Relaxed structures from a DFT study of gaseous YH2; name: yttrium dihydride

They can include metastable forms and fragments. An ion may have rearranged or come apart. Learned potentials proposed many of the starting structures.

The neutral form of YH2 (2 H and 1 Y atoms, doublet), relaxed in ωB97X-D3(BJ):
3
pbc="F F F"
Y 0.281 0.562 0.232
H -1.56 0.08 0.734
H 1.279 -0.642 -0.966

The cation of YH2 (2 H and 1 Y atoms, charge +1, singlet), relaxed in ωB97X-D3(BJ):
3
pbc="F F F"
Y 0.302 0.623 0.219
H -1.427 0.028 0.682
H 1.125 -0.651 -0.901

The anion of YH2 (2 H and 1 Y atoms, charge -1, singlet), relaxed in ωB97X-D3(BJ):
3
pbc="F F F"
Y 0.351 0.624 0.248
H -1.555 0.117 0.755
H 1.204 -0.741 -1.003
